Relaxed structures from a DFT study of the Al adatom on Al/Li-terminated L12 Al3Li(110)

They can include metastable forms and reference structures, such as a clean host or a free molecule. Learned potentials proposed many of the starting structures, and made any amorphous part.

The clean face (10 Al and 4 Li atoms), relaxed in r2SCAN with the first 6 atoms held:
14
Lattice="4.001 0 0 0 5.6582 0 0 0 23" pbc="T T F"
Al 0 0 6.5
Li 0 2.829 6.5
Al 2.001 1.415 7.915
Al 2.001 4.244 7.915
Li 0 0 9.329
Al 0 2.829 9.329
Al 2.001 1.423 10.74
Al 2.001 4.235 10.74
Al 0 0 12.115
Li 0 2.829 12.136
Al 2.001 1.412 13.601
Al 2.001 4.246 13.601
Al 0 0 14.876
Li 0 2.829 15.254

A slab (60 Al and 24 Li atoms), relaxed in r2SCAN with the first 36 atoms held:
84
Lattice="12.0029 0 0 0 11.3165 0 0 0 23" pbc="T T F"
Al 0 0 6.5
Al 4.001 0 6.5
Al 8.002 0 6.5
Li 0 2.829 6.5
Li 4.001 2.829 6.5
Li 8.002 2.829 6.5
Al 0 5.658 6.5
Al 4.001 5.658 6.5
Al 8.002 5.658 6.5
Li 0 8.487 6.5
Li 4.001 8.487 6.5
Li 8.002 8.487 6.5
Al 2.001 1.415 7.915
Al 6.002 1.415 7.915
Al 10.002 1.415 7.915
Al 2.001 4.244 7.915
Al 6.002 4.244 7.915
Al 10.002 4.244 7.915
Al 2.001 7.073 7.915
Al 6.002 7.073 7.915
Al 10.002 7.073 7.915
Al 2.001 9.902 7.915
Al 6.002 9.902 7.915
Al 10.002 9.902 7.915
Li 0 0 9.329
Li 4.001 0 9.329
Li 8.002 0 9.329
Al 0 2.829 9.329
Al 4.001 2.829 9.329
Al 8.002 2.829 9.329
Li 0 5.658 9.329
Li 4.001 5.658 9.329
Li 8.002 5.658 9.329
Al 0 8.487 9.329
Al 4.001 8.487 9.329
Al 8.002 8.487 9.329
Al 2.001 1.432 10.737
Al 6.002 1.432 10.737
Al 10.002 1.432 10.737
Al 2.001 4.226 10.737
Al 6.002 4.226 10.737
Al 10.002 4.226 10.737
Al 2.001 7.091 10.737
Al 6.002 7.091 10.737
Al 10.002 7.091 10.737
Al 2.001 9.884 10.737
Al 6.002 9.884 10.737
Al 10.002 9.884 10.737
Al 0 0 12.12
Al 4.001 0 12.12
Al 8.002 0 12.12
Li 0 2.829 12.127
Li 4.001 2.829 12.127
Li 8.002 2.829 12.127
Al 0 5.658 12.12
Al 4.001 5.658 12.12
Al 8.002 5.658 12.12
Li 0 8.487 12.127
Li 4.001 8.487 12.127
Li 8.002 8.487 12.127
Al 2.001 1.423 13.589
Al 6.002 1.423 13.589
Al 10.002 1.423 13.589
Al 2.001 4.235 13.589
Al 6.002 4.235 13.589
Al 10.002 4.235 13.589
Al 2.001 7.081 13.589
Al 6.002 7.081 13.589
Al 10.002 7.081 13.589
Al 2.001 9.893 13.589
Al 6.002 9.893 13.589
Al 10.002 9.893 13.589
Al 0 0 14.869
Al 4.001 0 14.869
Al 8.002 0 14.869
Al 0 5.658 14.869
Al 4.001 5.658 14.869
Al 8.002 5.658 14.869
Li 0 2.829 15.24
Li 4.001 2.829 15.24
Li 8.002 2.829 15.24
Li 0 8.487 15.24
Li 4.001 8.487 15.24
Li 8.002 8.487 15.24

A slab (61 Al and 24 Li atoms), relaxed in r2SCAN with the first 36 atoms held:
85
Lattice="12.0029 0 0 0 11.3165 0 0 0 23" pbc="T T F"
Al 0 0 6.5
Al 4.001 0 6.5
Al 8.002 0 6.5
Li 0 2.829 6.5
Li 4.001 2.829 6.5
Li 8.002 2.829 6.5
Al 0 5.658 6.5
Al 4.001 5.658 6.5
Al 8.002 5.658 6.5
Li 0 8.487 6.5
Li 4.001 8.487 6.5
Li 8.002 8.487 6.5
Al 2.001 1.415 7.915
Al 6.002 1.415 7.915
Al 10.002 1.415 7.915
Al 2.001 4.244 7.915
Al 6.002 4.244 7.915
Al 10.002 4.244 7.915
Al 2.001 7.073 7.915
Al 6.002 7.073 7.915
Al 10.002 7.073 7.915
Al 2.001 9.902 7.915
Al 6.002 9.902 7.915
Al 10.002 9.902 7.915
Li 0 0 9.329
Li 4.001 0 9.329
Li 8.002 0 9.329
Al 0 2.829 9.329
Al 4.001 2.829 9.329
Al 8.002 2.829 9.329
Li 0 5.658 9.329
Li 4.001 5.658 9.329
Li 8.002 5.658 9.329
Al 0 8.487 9.329
Al 4.001 8.487 9.329
Al 8.002 8.487 9.329
Al 2.007 1.424 10.736
Al 5.999 1.426 10.733
Al 10.002 1.427 10.736
Al 2.006 4.237 10.747
Al 5.999 4.238 10.735
Al 10.001 4.24 10.739
Al 5.996 7.084 10.742
Al 10.002 7.09 10.746
Al 5.996 9.88 10.734
Al 2.002 7.088 10.764
Al 1.999 9.879 10.757
Al 10.009 9.884 10.752
Al 0 0.001 12.147
Li 0.008 2.832 12.087
Li 4.015 2.829 12.124
Li 7.993 2.819 12.104
Al 4.005 5.669 12.128
Al 7.988 5.675 12.11
Al 12.001 5.661 12.141
Li 4.002 8.48 12.132
Li 7.988 8.5 12.1
Al 4.011 11.298 12.117
Al 7.992 11.304 12.116
Li 0.008 8.482 12.156
Al 9.942 4.185 13.545
Al 6.011 1.419 13.577
Al 9.967 1.447 13.559
Al 2.039 1.452 13.553
Al 2.029 4.211 13.579
Al 6.042 4.215 13.563
Al 6.032 7.104 13.583
Al 9.956 7.105 13.573
Al 1.991 9.902 13.627
Al 6.009 9.889 13.587
Al 10.002 9.924 13.611
Al 1.985 7.035 13.669
Al 4.014 0.006 14.863
Al 7.989 0.01 14.872
Al 0.005 0.105 14.914
Al 0.021 2.851 14.907
Al 4.122 5.639 14.855
Al 11.826 5.604 14.87
Al 8.001 5.65 14.875
Li 4.06 2.827 15.195
Li 4.025 8.481 15.225
Li 7.991 8.498 15.229
Li 11.975 8.493 15.237
Li 7.988 2.825 15.251
Li 1.956 5.191 16.328

A slab (61 Al and 24 Li atoms), relaxed in r2SCAN with the first 36 atoms held:
85
Lattice="12.0029 0 0 0 11.3165 0 0 0 23" pbc="T T F"
Al 0 0 6.5
Al 4.001 0 6.5
Al 8.002 0 6.5
Li 0 2.829 6.5
Li 4.001 2.829 6.5
Li 8.002 2.829 6.5
Al 0 5.658 6.5
Al 4.001 5.658 6.5
Al 8.002 5.658 6.5
Li 0 8.487 6.5
Li 4.001 8.487 6.5
Li 8.002 8.487 6.5
Al 2.001 1.415 7.915
Al 6.002 1.415 7.915
Al 10.002 1.415 7.915
Al 2.001 4.244 7.915
Al 6.002 4.244 7.915
Al 10.002 4.244 7.915
Al 2.001 7.073 7.915
Al 6.002 7.073 7.915
Al 10.002 7.073 7.915
Al 2.001 9.902 7.915
Al 6.002 9.902 7.915
Al 10.002 9.902 7.915
Li 0 0 9.329
Li 4.001 0 9.329
Li 8.002 0 9.329
Al 0 2.829 9.329
Al 4.001 2.829 9.329
Al 8.002 2.829 9.329
Li 0 5.658 9.329
Li 4.001 5.658 9.329
Li 8.002 5.658 9.329
Al 0 8.487 9.329
Al 4.001 8.487 9.329
Al 8.002 8.487 9.329
Al 2.001 1.437 10.736
Al 5.997 1.438 10.737
Al 10.007 1.438 10.737
Al 6.007 4.239 10.728
Al 9.997 4.239 10.728
Al 6.007 7.077 10.728
Al 9.997 7.077 10.728
Al 2.001 9.88 10.736
Al 5.997 9.879 10.737
Al 10.007 9.879 10.737
Al 2.001 4.239 10.758
Al 2.001 7.077 10.757
Al 4.004 0 12.118
Al 8.002 0 12.119
Al 12 0 12.118
Li 4.003 2.842 12.142
Li 8.002 2.823 12.106
Li 12.001 2.842 12.141
Al 4.025 5.658 12.098
Al 8.002 5.658 12.113
Al 11.979 5.658 12.098
Li 4.002 8.475 12.142
Li 8.002 8.493 12.106
Li 12.001 8.475 12.142
Al 2 1.438 13.578
Al 6.009 1.419 13.586
Al 9.995 1.419 13.586
Al 6.043 4.196 13.582
Al 9.961 4.196 13.582
Al 2 4.252 13.619
Al 2 7.065 13.618
Al 6.043 7.121 13.583
Al 9.961 7.121 13.583
Al 2 9.879 13.578
Al 6.01 9.898 13.586
Al 9.994 9.898 13.586
Al 4.215 5.658 14.819
Al 11.789 5.658 14.819
Al 0.013 0 14.859
Al 3.988 0 14.859
Al 8.002 0 14.873
Al 8.002 5.658 14.882
Li 8.002 2.819 15.249
Li 8.002 8.498 15.249
Li 0.061 2.857 15.285
Li 3.941 2.858 15.285
Li 0.061 8.459 15.285
Li 3.94 8.459 15.285
Al 2 5.663 16.085

A slab (61 Al and 24 Li atoms), relaxed in r2SCAN with the first 36 atoms held:
85
Lattice="12.0029 0 0 0 11.3165 0 0 0 23" pbc="T T F"
Al 0 0 6.5
Al 4.001 0 6.5
Al 8.002 0 6.5
Li 0 2.829 6.5
Li 4.001 2.829 6.5
Li 8.002 2.829 6.5
Al 0 5.658 6.5
Al 4.001 5.658 6.5
Al 8.002 5.658 6.5
Li 0 8.487 6.5
Li 4.001 8.487 6.5
Li 8.002 8.487 6.5
Al 2.001 1.415 7.915
Al 6.002 1.415 7.915
Al 10.002 1.415 7.915
Al 2.001 4.244 7.915
Al 6.002 4.244 7.915
Al 10.002 4.244 7.915
Al 2.001 7.073 7.915
Al 6.002 7.073 7.915
Al 10.002 7.073 7.915
Al 2.001 9.902 7.915
Al 6.002 9.902 7.915
Al 10.002 9.902 7.915
Li 0 0 9.329
Li 4.001 0 9.329
Li 8.002 0 9.329
Al 0 2.829 9.329
Al 4.001 2.829 9.329
Al 8.002 2.829 9.329
Li 0 5.658 9.329
Li 4.001 5.658 9.329
Li 8.002 5.658 9.329
Al 0 8.487 9.329
Al 4.001 8.487 9.329
Al 8.002 8.487 9.329
Al 1.993 1.406 10.74
Al 6.002 1.415 10.736
Al 10.01 1.406 10.74
Al 2.004 4.217 10.729
Al 6.002 4.224 10.727
Al 9.999 4.217 10.729
Al 2.004 7.1 10.73
Al 6.002 7.093 10.727
Al 9.999 7.1 10.73
Al 1.993 9.911 10.74
Al 6.002 9.902 10.736
Al 10.01 9.911 10.74
Al 4.044 0.001 12.126
Al 7.959 0.001 12.126
Li 0 2.825 12.113
Li 4.038 2.831 12.109
Li 7.965 2.831 12.109
Al 0 5.659 12.099
Al 4.011 5.659 12.112
Al 7.991 5.659 12.112
Li 0 8.493 12.113
Li 4.038 8.487 12.109
Li 7.965 8.487 12.109
Al 0 0.001 12.444
Al 2.084 1.503 13.493
Al 9.919 1.503 13.493
Al 2.084 9.816 13.493
Al 9.919 9.816 13.493
Al 2.015 4.244 13.558
Al 6.002 4.234 13.595
Al 9.987 4.244 13.558
Al 2.016 7.074 13.558
Al 6.002 7.084 13.595
Al 9.987 7.074 13.558
Al 6.002 1.433 13.669
Al 6.002 9.886 13.669
Al 0 5.66 14.84
Al 4.002 0.001 14.912
Al 8.001 0.001 14.912
Al 3.999 5.659 14.857
Al 8.004 5.66 14.857
Li 0 2.675 15.158
Li 0 8.645 15.159
Li 3.932 2.839 15.266
Li 8.07 2.839 15.265
Li 3.932 8.48 15.266
Li 8.07 8.48 15.266
Al 1.357 0.001 15.546
Al 10.647 0.002 15.546

A slab (61 Al and 24 Li atoms), relaxed in r2SCAN with the first 36 atoms held:
85
Lattice="12.0029 0 0 0 11.3165 0 0 0 23" pbc="T T F"
Al 0 0 6.5
Al 4.001 0 6.5
Al 8.002 0 6.5
Li 0 2.829 6.5
Li 4.001 2.829 6.5
Li 8.002 2.829 6.5
Al 0 5.658 6.5
Al 4.001 5.658 6.5
Al 8.002 5.658 6.5
Li 0 8.487 6.5
Li 4.001 8.487 6.5
Li 8.002 8.487 6.5
Al 2.001 1.415 7.915
Al 6.002 1.415 7.915
Al 10.002 1.415 7.915
Al 2.001 4.244 7.915
Al 6.002 4.244 7.915
Al 10.002 4.244 7.915
Al 2.001 7.073 7.915
Al 6.002 7.073 7.915
Al 10.002 7.073 7.915
Al 2.001 9.902 7.915
Al 6.002 9.902 7.915
Al 10.002 9.902 7.915
Li 0 0 9.329
Li 4.001 0 9.329
Li 8.002 0 9.329
Al 0 2.829 9.329
Al 4.001 2.829 9.329
Al 8.002 2.829 9.329
Li 0 5.658 9.329
Li 4.001 5.658 9.329
Li 8.002 5.658 9.329
Al 0 8.487 9.329
Al 4.001 8.487 9.329
Al 8.002 8.487 9.329
Al 6.002 1.429 10.738
Al 10.002 1.429 10.738
Al 2.001 4.24 10.679
Al 6.003 4.229 10.741
Al 10 4.229 10.741
Al 2.001 7.112 10.741
Al 6.003 7.085 10.741
Al 10 7.085 10.74
Al 5.994 9.878 10.742
Al 10.01 9.878 10.742
Al 2.001 1.441 10.779
Al 2.001 9.902 10.75
Al 0.012 0.014 12.146
Al 3.989 0.014 12.146
Li 8.002 2.826 12.112
Al 4.021 5.686 12.115
Al 8.002 5.663 12.131
Al 11.983 5.686 12.116
Li 0.003 8.504 12.127
Li 3.998 8.504 12.127
Li 8.002 8.46 12.122
Al 8.002 11.29 12.12
Li 4.024 2.824 12.152
Li 11.98 2.824 12.152
Al 2.001 4.278 13.321
Al 6.035 1.381 13.568
Al 9.969 1.381 13.568
Al 6.024 4.226 13.593
Al 9.98 4.226 13.594
Al 5.979 7.045 13.626
Al 10.024 7.045 13.626
Al 2.001 7.086 13.599
Al 6.011 9.846 13.581
Al 9.993 9.846 13.581
Al 2.001 9.93 13.626
Al 2.001 1.509 13.842
Al 0.083 5.485 14.873
Al 3.918 5.485 14.872
Al 8.002 5.648 14.893
Al 4.069 11.285 14.88
Al 8.002 11.273 14.878
Al 11.935 11.285 14.881
Li 8.002 2.799 15.187
Li 0.003 8.43 15.238
Li 3.998 8.43 15.238
Li 8.002 8.451 15.239
Li 4.501 2.705 15.517
Li 11.503 2.705 15.517
Al 2 3.675 15.855

A slab (61 Al and 24 Li atoms), relaxed in r2SCAN with the first 36 atoms held:
85
Lattice="12.0029 0 0 0 11.3165 0 0 0 23" pbc="T T F"
Al 0 0 6.5
Al 4.001 0 6.5
Al 8.002 0 6.5
Li 0 2.829 6.5
Li 4.001 2.829 6.5
Li 8.002 2.829 6.5
Al 0 5.658 6.5
Al 4.001 5.658 6.5
Al 8.002 5.658 6.5
Li 0 8.487 6.5
Li 4.001 8.487 6.5
Li 8.002 8.487 6.5
Al 2.001 1.415 7.915
Al 6.002 1.415 7.915
Al 10.002 1.415 7.915
Al 2.001 4.244 7.915
Al 6.002 4.244 7.915
Al 10.002 4.244 7.915
Al 2.001 7.073 7.915
Al 6.002 7.073 7.915
Al 10.002 7.073 7.915
Al 2.001 9.902 7.915
Al 6.002 9.902 7.915
Al 10.002 9.902 7.915
Li 0 0 9.329
Li 4.001 0 9.329
Li 8.002 0 9.329
Al 0 2.829 9.329
Al 4.001 2.829 9.329
Al 8.002 2.829 9.329
Li 0 5.658 9.329
Li 4.001 5.658 9.329
Li 8.002 5.658 9.329
Al 0 8.487 9.329
Al 4.001 8.487 9.329
Al 8.002 8.487 9.329
Al 1.997 1.423 10.725
Al 6.005 1.415 10.73
Al 10.006 1.44 10.735
Al 1.997 4.235 10.725
Al 6.005 4.243 10.73
Al 10.006 4.218 10.735
Al 6.007 7.098 10.727
Al 6.007 9.877 10.728
Al 1.993 7.096 10.764
Al 10.005 7.092 10.759
Al 1.993 9.879 10.764
Al 10.005 9.883 10.759
Al 11.99 0.006 12.142
Li 4.044 2.829 12.057
Li 7.968 2.829 12.094
Al 4.027 5.695 12.113
Al 8.003 5.673 12.13
Al 11.99 5.653 12.142
Li 0.001 8.488 12.145
Li 8.006 8.488 12.122
Al 4.027 11.28 12.113
Al 8.003 11.303 12.13
Li 3.997 8.488 12.15
Li 0.015 2.829 12.272
Al 2.135 1.411 13.475
Al 2.135 4.248 13.475
Al 5.976 1.405 13.565
Al 9.912 1.434 13.554
Al 9.911 4.225 13.553
Al 5.976 4.254 13.565
Al 6.023 7.096 13.592
Al 10.034 7.053 13.629
Al 6.023 9.879 13.592
Al 10.034 9.923 13.629
Al 1.942 7.052 13.656
Al 1.943 9.923 13.656
Al 7.999 0.007 14.901
Al 0.026 0.328 14.888
Al 0.026 5.33 14.888
Al 4.028 5.683 14.88
Al 7.999 5.652 14.901
Al 4.028 11.293 14.88
Li 7.773 2.83 15.123
Li 4.002 8.488 15.247
Li 8.033 8.488 15.225
Li 4.095 2.83 15.311
Li 11.982 8.488 15.263
Al 1.26 2.829 15.543
Li 10.602 2.83 15.899
